Relaxed point defects in V8C7 (P4332)

Each is one defect in a periodic cell, named by the atoms that it adds and removes. Nearby atoms may have rearranged, and its site needn't be the most stable one. Unless it was free, the lattice is the bulk crystal's, which may come from another functional.

Cu in place of one V atom (C28CuV31), relaxed in r2SCAN:
60
Lattice="8.2999 0 0 0 8.2999 0 8.2999 8.2999 8.2999" pbc="T T T"
V 1.091 7.283 0.872
C 5.187 1.05 1.032
V 1.189 3.102 0.966
C 3.103 3.076 0.998
V 5.018 3.055 1.013
C 5.228 5.153 1.038
C 9.33 5.192 1.042
C 3.107 7.274 1.04
V 5.158 7.304 1.008
V 3.088 5.222 1.073
V 7.315 5.359 1.063
C 7.309 7.273 1.068
V 7.314 9.188 1.077
C 9.351 9.335 1.061
V 3.062 9.285 1.211
V 5.218 5.135 2.949
C 5.196 3.122 3.116
C 9.296 3.128 3.074
V 11.438 3.151 3.145
V 9.314 5.037 3.06
C 7.263 5.194 3.116
C 11.415 5.201 3.12
V 3.288 7.21 3.139
C 7.275 9.348 3.104
C 11.374 9.305 3.115
V 5.249 9.37 3.087
V 9.267 9.528 3.09
C 5.195 7.232 3.15
V 7.101 7.242 3.168
V 7.213 11.445 3.284
V 11.335 9.314 5.021
V 11.251 5.217 5.13
C 9.354 9.329 5.149
V 7.422 5.241 5.168
C 9.335 5.229 5.152
C 7.269 7.26 5.185
C 11.412 7.266 5.189
V 13.461 7.433 5.246
V 7.322 9.308 5.161
C 13.451 9.34 5.226
V 13.432 11.246 5.221
C 7.236 11.44 5.201
V 9.365 11.408 5.236
C 11.417 11.416 5.196
V 9.363 7.303 5.362
V 7.245 11.441 7.116
V 15.524 7.246 7.235
V 11.425 11.584 7.207
C 11.45 13.49 7.225
V 11.463 15.399 7.239
C 9.381 7.266 7.263
C 13.481 7.263 7.258
Cu 9.404 9.355 7.274
V 13.625 9.365 7.321
C 15.534 9.368 7.299
C 9.35 11.41 7.267
C 13.488 11.407 7.268
V 9.28 13.458 7.298
C 15.555 13.476 7.27
V 13.559 13.46 7.427

Cu in place of one C atom (C27CuV32), relaxed in r2SCAN:
60
Lattice="8.2999 0 0 0 8.2999 0 8.2999 8.2999 8.2999" pbc="T T T"
V 1.086 7.29 0.89
C 5.187 1.045 1.03
V 1.202 3.054 0.978
C 3.113 3.065 0.995
V 5.021 3.053 1.006
C 5.213 5.152 1.028
C 9.316 5.167 1.021
C 3.103 7.265 1.039
V 5.15 7.295 0.998
C 9.337 9.328 1.047
V 3.094 5.214 1.056
V 7.276 5.351 1.056
C 7.286 7.261 1.076
V 7.285 9.171 1.099
V 3.09 9.276 1.204
V 9.304 5.019 2.896
V 5.21 5.121 2.958
C 5.201 3.111 3.099
C 9.305 3.111 3.074
V 11.435 3.149 3.145
C 7.263 5.184 3.11
C 11.406 5.189 3.114
V 3.269 7.196 3.148
C 5.187 7.233 3.142
C 7.271 9.336 3.11
C 11.389 9.299 3.114
V 5.225 9.377 3.08
V 9.289 9.485 3.085
V 7.106 7.227 3.179
V 7.224 11.445 3.277
V 11.399 9.319 5.023
V 11.565 5.196 5.136
Cu 9.337 5.255 5.12
V 7.11 5.239 5.179
C 7.269 7.261 5.186
C 11.412 7.265 5.191
V 7.281 9.319 5.16
C 13.462 9.346 5.223
C 9.359 9.354 5.208
V 9.386 11.245 5.225
V 13.442 11.276 5.217
C 11.424 11.408 5.191
C 7.242 11.453 5.188
V 13.464 7.417 5.254
V 9.37 7.479 5.356
V 7.247 11.475 7.098
V 7.24 7.23 7.226
V 11.428 11.577 7.2
C 11.433 13.487 7.222
V 11.451 15.398 7.23
C 9.37 7.301 7.264
C 13.474 7.276 7.263
V 9.173 9.397 7.321
V 13.654 9.369 7.322
C 15.562 9.38 7.31
C 9.337 11.41 7.265
C 13.487 11.405 7.27
C 15.55 13.484 7.266
V 9.289 13.449 7.429
V 13.533 13.458 7.398

Al in place of one V atom (AlC28V31), relaxed in r2SCAN:
60
Lattice="8.2999 0 0 0 8.2999 0 8.2999 8.2999 8.2999" pbc="T T T"
V 1.091 7.289 0.872
C 1.04 1.039 1.038
C 5.193 1.045 1.032
V 1.208 3.09 0.973
C 3.113 3.08 1.008
V 5.02 3.06 1.007
C 5.227 5.15 1.039
C 9.334 5.191 1.044
C 3.11 7.275 1.041
V 5.165 7.291 1.014
V 3.085 5.237 1.074
V 7.32 5.352 1.06
C 7.304 7.263 1.075
V 7.291 9.173 1.088
V 3.091 9.273 1.205
V 5.227 5.131 2.952
Al 3.146 3.143 3.142
C 5.205 3.12 3.118
C 9.31 3.111 3.079
V 9.309 5.018 3.059
C 3.12 5.203 3.118
C 7.272 5.185 3.113
V 3.285 7.211 3.141
C 7.277 9.342 3.107
C 11.382 9.308 3.11
V 5.239 9.374 3.082
V 9.275 9.506 3.089
C 5.191 7.227 3.151
V 7.104 7.24 3.167
V 7.212 11.442 3.283
V 11.362 9.308 5.017
C 9.342 5.226 5.15
V 11.254 5.226 5.13
V 7.429 5.239 5.165
C 7.266 7.257 5.181
C 11.416 7.27 5.185
V 13.467 7.427 5.238
V 7.292 9.315 5.163
C 9.347 9.333 5.19
C 13.452 9.34 5.225
V 13.432 11.252 5.225
V 9.377 11.383 5.236
C 11.421 11.418 5.202
C 7.229 11.452 5.188
V 9.363 7.319 5.351
V 7.242 11.468 7.101
V 7.235 7.233 7.232
V 11.444 11.583 7.211
C 11.454 13.489 7.226
V 11.47 15.402 7.239
C 9.378 7.302 7.262
C 13.484 7.264 7.256
V 9.175 9.389 7.288
V 13.654 9.361 7.318
C 15.565 9.376 7.301
C 9.344 11.408 7.274
C 13.487 11.414 7.27
V 9.317 13.463 7.29
C 15.559 13.482 7.263
V 13.541 13.465 7.427

Al in place of one C atom (AlC27V32), relaxed in r2SCAN:
60
Lattice="8.2999 0 0 0 8.2999 0 8.2999 8.2999 8.2999" pbc="T T T"
C 0.999 5.169 0.945
V 1.071 7.289 0.884
V 1.191 3.045 0.966
V 5.016 3.049 1.026
C 3.105 3.06 1.014
C 5.187 5.155 1.046
V 7.253 5.356 1.023
C 3.08 7.254 1.048
V 5.122 7.285 1.012
C 5.167 9.336 1.045
V 3.077 5.208 1.061
C 7.264 7.265 1.074
V 7.265 9.174 1.104
C 9.322 9.325 1.054
V 3.078 9.27 1.222
V 9.183 4.97 2.801
V 5.2 5.121 2.982
C 9.281 3.095 3.055
V 11.411 3.142 3.142
C 7.231 5.178 3.09
C 7.249 9.338 3.114
C 11.365 9.288 3.13
V 5.197 9.359 3.094
V 9.274 9.494 3.096
C 5.186 11.401 3.107
C 11.309 5.174 3.211
V 3.226 7.178 3.173
C 5.161 7.219 3.155
V 7.081 7.239 3.166
V 7.193 11.427 3.27
Al 9.927 5.513 4.878
V 11.381 9.325 5.038
V 7.385 5.26 5.154
C 11.318 7.189 5.199
C 7.244 7.284 5.192
V 7.251 9.347 5.164
C 13.44 9.32 5.229
C 9.336 9.444 5.211
V 13.479 11.261 5.233
V 9.382 11.352 5.219
C 11.443 11.39 5.212
C 7.25 11.476 5.184
V 13.452 7.382 5.261
V 12.078 13.333 5.259
V 9.245 7.589 5.407
V 7.248 11.485 7.097
V 15.513 7.246 7.246
V 11.435 11.54 7.245
C 7.262 13.496 7.241
C 11.446 13.459 7.226
V 11.429 15.377 7.225
C 9.351 7.328 7.285
V 9.154 9.429 7.334
V 13.638 9.365 7.333
C 15.543 9.396 7.321
C 9.346 11.423 7.259
C 13.512 11.393 7.293
V 9.3 13.454 7.345
C 13.458 15.57 7.273
V 13.555 13.446 7.412

P in place of one V atom (C28PV31), relaxed in r2SCAN:
60
Lattice="8.2999 0 0 0 8.2999 0 8.2999 8.2999 8.2999" pbc="T T T"
V 1.09 7.234 0.887
C 5.199 1.044 1.031
C 1.04 1.057 0.984
V 1.212 3.147 1.033
C 3.124 3.078 1.001
V 5.035 3.064 1.016
C 5.228 5.153 1.038
C 9.339 5.193 1.046
C 3.107 7.274 1.031
V 5.164 7.288 1.001
V 3.099 5.219 1.068
V 7.31 5.34 1.065
C 7.301 7.249 1.072
V 7.266 9.161 1.117
V 3.117 9.285 1.216
V 5.216 5.136 2.951
V 3.15 3.146 3.141
C 5.199 3.119 3.113
C 9.31 3.121 3.074
V 9.318 5.034 3.069
C 3.121 5.197 3.122
C 7.264 5.188 3.113
V 3.278 7.206 3.138
C 7.272 9.335 3.1
C 11.382 9.299 3.112
V 5.227 9.364 3.088
V 9.287 9.504 3.062
C 5.192 7.224 3.152
V 7.105 7.229 3.165
V 7.208 11.443 3.264
V 11.339 9.312 5.009
V 11.255 5.213 5.135
V 7.328 9.305 5.107
V 7.429 5.238 5.16
C 9.342 5.225 5.158
C 7.273 7.258 5.182
C 11.409 7.269 5.193
V 13.467 7.432 5.249
C 9.341 9.34 5.164
C 13.463 9.337 5.226
V 13.44 11.241 5.21
C 7.233 11.445 5.173
V 9.364 11.401 5.162
C 11.417 11.406 5.198
V 9.363 7.296 5.347
V 7.219 11.49 7.083
V 11.461 11.592 7.208
C 11.457 13.491 7.223
V 11.464 15.39 7.24
V 7.233 15.496 7.232
C 9.365 7.298 7.268
C 13.487 7.265 7.255
C 7.342 9.367 7.295
V 13.652 9.367 7.319
C 9.335 11.348 7.271
C 13.496 11.411 7.259
V 9.311 13.447 7.294
C 15.557 13.474 7.26
V 13.547 13.465 7.425
P 9.095 9.586 7.514

P in place of one C atom (C27PV32), relaxed in r2SCAN:
60
Lattice="8.2999 0 0 0 8.2999 0 8.2999 8.2999 8.2999" pbc="T T T"
V 1.096 7.152 0.838
P 1.041 1.04 1.038
C 5.191 1.044 1.035
C 3.149 3.097 1.012
V 5.047 3.081 1.018
V 1.243 3.226 0.985
C 5.231 5.151 1.039
C 9.338 5.189 1.043
C 3.121 7.26 1.039
V 5.16 7.257 1.006
V 3.125 5.221 1.072
V 7.301 5.334 1.06
C 7.284 7.232 1.066
V 7.154 9.139 1.093
V 3.228 9.286 1.24
V 5.22 5.138 2.955
C 5.205 3.127 3.126
C 9.315 3.147 3.096
V 9.32 5.046 3.08
C 3.128 5.203 3.126
C 7.266 5.19 3.115
V 3.285 7.209 3.148
C 7.262 9.34 3.118
C 11.399 9.313 3.146
V 5.222 9.373 3.122
V 3.16 3.158 3.157
C 5.192 7.222 3.157
V 7.098 7.23 3.17
V 9.287 9.541 3.225
V 7.211 11.449 3.283
V 11.382 9.318 5.045
C 9.342 5.229 5.15
V 11.257 5.218 5.138
V 7.426 5.241 5.16
C 7.255 7.252 5.176
C 11.418 7.264 5.189
V 13.463 7.424 5.241
V 7.258 9.306 5.158
C 9.346 9.336 5.188
C 13.452 9.34 5.228
V 13.44 11.256 5.217
V 9.375 11.423 5.22
C 11.429 11.426 5.202
C 7.223 11.458 5.189
V 9.363 7.299 5.333
V 7.232 11.47 7.095
V 7.224 7.222 7.221
C 9.369 7.282 7.232
V 9.14 9.394 7.152
V 11.451 11.583 7.208
C 11.46 13.49 7.221
V 11.472 15.396 7.23
C 13.478 7.253 7.252
V 13.636 9.361 7.298
C 15.534 9.367 7.281
C 9.342 11.419 7.259
C 13.492 11.416 7.263
C 7.254 13.476 7.252
V 9.308 13.459 7.256
V 13.543 13.461 7.423

Ti in place of one V atom (C28TiV31), relaxed in r2SCAN:
60
Lattice="8.2999 0 0 0 8.2999 0 8.2999 8.2999 8.2999" pbc="T T T"
V 1.091 7.288 0.874
C 1.04 1.038 1.037
C 5.194 1.045 1.03
V 1.202 3.089 0.975
C 3.117 3.076 0.988
V 5.036 3.061 1.001
C 5.229 5.155 1.036
C 9.333 5.192 1.044
C 3.109 7.273 1.039
V 5.164 7.292 1.01
V 3.085 5.229 1.069
V 7.319 5.353 1.059
C 7.302 7.264 1.074
V 7.29 9.175 1.089
V 3.091 9.276 1.199
V 5.227 5.141 2.947
Ti 3.143 3.141 3.14
C 5.226 3.124 3.112
C 9.29 3.115 3.076
V 9.304 5.034 3.06
C 7.268 5.19 3.114
C 11.415 5.224 3.123
V 3.282 7.219 3.14
C 5.192 7.23 3.149
C 7.275 9.34 3.107
C 11.378 9.288 3.115
V 5.23 9.37 3.082
V 9.277 9.499 3.089
V 7.103 7.241 3.165
V 7.22 11.441 3.279
V 11.362 9.302 5.033
V 11.25 5.225 5.14
V 7.427 5.242 5.167
C 9.338 5.228 5.154
C 7.266 7.257 5.182
C 11.416 7.267 5.189
V 13.469 7.425 5.241
V 7.294 9.311 5.162
C 9.346 9.331 5.192
C 13.457 9.337 5.227
V 13.443 11.248 5.224
V 9.371 11.383 5.228
C 11.426 11.413 5.224
C 7.232 11.45 5.189
V 9.362 7.317 5.353
V 7.243 11.466 7.1
V 7.237 7.236 7.235
V 11.443 11.58 7.218
C 11.452 13.49 7.229
V 11.468 15.401 7.24
C 9.376 7.3 7.264
C 13.484 7.264 7.257
V 9.177 9.389 7.288
V 13.655 9.36 7.316
C 15.566 9.374 7.3
C 9.342 11.407 7.272
C 13.492 11.414 7.266
V 9.313 13.462 7.291
C 15.559 13.482 7.263
V 13.544 13.467 7.424

Ti in place of one C atom (C27TiV32), relaxed in r2SCAN:
60
Lattice="8.2999 0 0 0 8.2999 0 8.2999 8.2999 8.2999" pbc="T T T"
V 1.206 2.996 0.941
C 1.009 5.135 0.897
C 3.117 3.042 1.001
V 5.025 3.04 1.023
C 5.206 5.135 1.041
V 3.098 5.185 1.049
V 7.263 5.32 1.025
V 1.085 7.251 0.992
V 5.157 7.274 1.009
C 5.19 9.329 1.05
C 3.117 7.244 1.061
C 7.278 7.239 1.089
V 7.278 9.155 1.116
C 9.34 9.295 1.088
V 3.102 9.265 1.223
V 9.235 4.776 2.732
V 5.207 5.11 2.981
C 7.276 5.147 3.106
C 11.298 5.185 3.145
V 3.319 7.222 3.13
C 7.265 9.312 3.137
C 11.402 9.287 3.139
V 5.227 9.362 3.106
V 9.295 9.393 3.13
C 9.292 11.26 3.075
C 5.187 11.4 3.114
C 5.21 7.213 3.163
V 7.104 7.225 3.165
V 11.431 11.421 3.152
V 7.199 11.395 3.289
Ti 9.502 6.114 4.278
V 11.406 9.34 5.056
C 7.339 7.245 5.203
C 11.336 7.25 5.208
V 7.274 9.338 5.195
C 13.463 9.331 5.244
C 9.358 9.493 5.245
V 13.445 11.27 5.24
V 9.38 11.398 5.204
C 11.429 11.413 5.202
C 7.244 11.453 5.201
V 11.634 13.44 5.202
V 7.203 13.489 5.209
V 13.472 7.392 5.264
V 9.338 7.662 5.618
V 7.252 11.47 7.113
C 9.343 11.436 7.247
V 11.429 11.56 7.218
C 11.44 13.474 7.228
V 13.653 9.356 7.337
C 15.561 9.384 7.343
C 13.494 11.392 7.287
C 7.258 13.48 7.254
V 9.314 13.476 7.29
V 11.46 15.388 7.268
V 15.531 15.525 7.27
C 13.478 15.564 7.274
V 9.177 9.447 7.391
V 13.536 13.439 7.402
C 9.377 15.603 7.429

Sc in place of one V atom (C28ScV31), relaxed in r2SCAN:
60
Lattice="8.2999 0 0 0 8.2999 0 8.2999 8.2999 8.2999" pbc="T T T"
C 3.112 3.066 0.946
V 1.084 7.285 0.872
C 1.033 1.033 1.033
C 5.193 1.04 1.027
V 1.192 3.085 0.959
V 5.036 3.055 0.986
C 5.226 5.152 1.034
C 9.327 5.193 1.04
C 3.106 7.27 1.036
V 5.163 7.289 1.01
V 3.078 5.243 1.071
V 7.315 5.35 1.053
C 7.299 7.261 1.071
V 7.285 9.172 1.084
V 3.085 9.259 1.192
V 5.237 5.137 2.946
Sc 3.131 3.131 3.131
C 5.266 3.121 3.106
C 9.246 3.112 3.066
V 9.286 5.036 3.055
C 7.265 5.187 3.113
C 11.406 5.266 3.121
V 3.287 7.222 3.14
C 5.195 7.228 3.149
C 11.366 9.246 3.112
C 7.27 9.336 3.106
V 5.243 9.371 3.078
V 9.259 9.492 3.085
V 7.105 7.238 3.164
V 7.222 11.44 3.287
V 11.355 9.286 5.036
V 11.246 5.237 5.137
V 7.421 5.239 5.169
C 9.333 5.226 5.152
C 7.262 7.255 5.181
C 11.413 7.265 5.187
V 13.469 7.421 5.239
V 7.289 9.31 5.163
C 9.34 9.327 5.193
C 13.452 9.333 5.226
V 13.437 11.246 5.237
C 7.228 11.448 5.195
V 9.371 11.378 5.243
C 11.421 11.406 5.266
V 9.353 7.315 5.35
V 7.238 11.464 7.105
V 7.232 7.232 7.232
V 11.44 11.587 7.222
C 11.448 13.495 7.228
V 11.464 15.405 7.238
C 9.371 7.299 7.261
C 13.481 7.262 7.255
V 9.172 9.384 7.285
V 13.65 9.353 7.315
C 15.561 9.371 7.299
C 9.336 11.406 7.27
C 13.487 11.413 7.265
V 9.31 13.463 7.289
C 15.555 13.481 7.262
V 13.538 13.469 7.421

Sc in place of one C atom (C27ScV32, net moment 1 μB), relaxed in r2SCAN:
60
Lattice="8.2999 0 0 0 8.2999 0 8.2999 8.2999 8.2999" pbc="T T T"
V 1.204 2.994 0.936
C 1.013 5.138 0.877
C 3.118 3.037 0.996
V 5.024 3.039 1.023
C 5.209 5.133 1.042
V 3.103 5.184 1.041
V 7.26 5.322 1.025
V 1.085 7.25 0.985
V 5.157 7.272 1.011
C 3.118 7.243 1.06
C 7.278 7.238 1.091
V 7.279 9.155 1.117
C 5.191 9.328 1.051
C 9.34 9.293 1.087
V 3.101 9.262 1.223
V 9.263 4.752 2.687
V 5.211 5.107 2.983
C 7.306 5.154 3.114
C 11.315 5.177 3.129
V 3.32 7.219 3.137
C 7.265 9.316 3.137
C 11.403 9.286 3.139
V 5.227 9.364 3.107
V 9.294 9.397 3.129
C 9.296 11.257 3.073
C 5.193 11.399 3.113
V 11.435 11.416 3.15
C 5.201 7.211 3.167
V 7.085 7.232 3.163
V 7.206 11.401 3.291
Sc 9.413 6.087 4.299
V 11.413 9.348 5.055
C 7.354 7.247 5.205
C 11.352 7.263 5.217
V 7.272 9.343 5.195
C 13.468 9.334 5.246
C 9.364 9.507 5.24
V 13.448 11.274 5.24
V 9.379 11.4 5.204
C 11.431 11.414 5.2
C 7.242 11.453 5.204
V 11.657 13.438 5.204
V 7.102 13.475 5.233
V 13.473 7.394 5.27
V 9.364 7.699 5.634
V 7.253 11.466 7.119
C 9.342 11.435 7.245
V 11.429 11.559 7.217
C 11.441 13.473 7.227
V 13.656 9.356 7.339
C 15.562 9.385 7.344
C 13.492 11.389 7.29
V 9.311 13.475 7.284
C 15.554 13.479 7.26
V 11.464 15.387 7.27
V 15.535 15.527 7.269
C 13.481 15.566 7.278
V 9.177 9.447 7.388
V 13.535 13.439 7.402
C 9.38 15.604 7.427

Cd in place of one V atom (C28CdV31), relaxed in r2SCAN:
60
Lattice="8.2999 0 0 0 8.2999 0 8.2999 8.2999 8.2999" pbc="T T T"
V 1.068 7.264 0.877
C 5.176 1.049 1.031
V 1.173 3.115 0.983
C 3.094 3.081 1.003
V 5.01 3.059 1.016
C 5.218 5.152 1.038
C 9.318 5.193 1.045
C 3.095 7.266 1.045
V 5.15 7.298 1.009
V 3.08 5.221 1.068
V 7.297 5.354 1.064
C 7.29 7.269 1.068
V 7.295 9.185 1.075
C 9.309 9.327 1.122
V 3.079 9.281 1.247
V 5.205 5.132 2.949
C 5.184 3.12 3.115
C 9.283 3.131 3.076
V 11.428 3.149 3.144
V 9.299 5.035 3.06
C 7.248 5.191 3.115
C 11.403 5.197 3.118
V 3.279 7.201 3.137
C 5.184 7.227 3.149
C 7.258 9.347 3.104
C 11.367 9.303 3.113
V 5.233 9.367 3.088
V 9.255 9.531 3.092
V 7.087 7.239 3.167
V 7.196 11.443 3.28
V 11.352 9.307 4.978
C 9.318 5.226 5.148
V 11.238 5.214 5.127
C 9.322 9.315 5.083
V 7.401 5.237 5.165
C 7.25 7.255 5.182
C 11.401 7.256 5.18
V 13.453 7.429 5.24
V 7.307 9.304 5.162
C 13.443 9.339 5.222
V 13.424 11.245 5.215
C 7.219 11.438 5.198
V 9.343 11.421 5.219
C 11.407 11.421 5.19
V 9.338 7.279 5.352
V 7.228 11.435 7.114
V 15.506 7.25 7.234
V 11.44 11.621 7.204
C 11.445 13.492 7.221
V 11.474 15.366 7.234
C 13.469 7.26 7.256
Cd 9.972 9.352 7.266
V 13.604 9.364 7.318
C 15.51 9.366 7.299
C 13.476 11.408 7.266
C 9.3 11.477 7.271
V 9.264 13.458 7.299
C 15.541 13.475 7.271
C 9.336 15.497 7.26
V 13.552 13.46 7.426

Cd in place of one C atom (C27CdV32), relaxed in r2SCAN:
60
Lattice="8.2999 0 0 0 8.2999 0 8.2999 8.2999 8.2999" pbc="T T T"
V 1.076 7.293 0.898
C 5.173 1.042 1.038
V 1.198 3.044 0.977
C 3.107 3.064 0.996
V 5.014 3.054 1.004
C 5.195 5.16 1.026
C 9.299 5.165 1.001
V 7.24 5.358 1.043
C 3.09 7.261 1.04
V 5.13 7.294 0.995
V 3.093 5.213 1.056
C 7.265 7.267 1.076
V 7.269 9.176 1.102
C 9.328 9.327 1.052
V 3.086 9.276 1.211
V 9.224 4.998 2.81
V 5.218 5.11 2.97
C 5.199 3.102 3.088
C 9.291 3.103 3.073
V 11.419 3.149 3.141
C 7.246 5.178 3.102
C 11.393 5.185 3.148
C 5.178 7.236 3.142
C 7.258 9.337 3.112
C 11.383 9.3 3.12
V 5.214 9.38 3.084
V 9.281 9.479 3.085
V 3.243 7.189 3.16
V 7.103 7.238 3.169
V 7.212 11.427 3.271
V 11.408 9.334 5.024
Cd 9.743 5.308 5.082
V 7.115 5.238 5.175
C 7.257 7.271 5.192
C 11.395 7.257 5.194
V 7.249 9.334 5.165
C 13.459 9.344 5.224
C 9.351 9.384 5.214
V 9.343 11.213 5.23
V 13.461 11.297 5.227
C 11.426 11.428 5.191
C 7.243 11.456 5.189
V 12.14 13.459 5.162
V 13.47 7.402 5.269
V 9.295 7.581 5.377
V 7.242 11.471 7.107
V 15.528 7.247 7.245
V 11.418 11.574 7.207
C 11.434 13.481 7.196
V 11.43 15.39 7.228
C 9.351 7.308 7.275
C 13.462 7.287 7.275
V 9.156 9.41 7.339
V 13.642 9.376 7.328
C 15.545 9.387 7.32
C 9.328 11.414 7.265
C 13.489 11.397 7.282
C 15.545 13.488 7.264
V 13.543 13.45 7.381
V 9.247 13.442 7.469
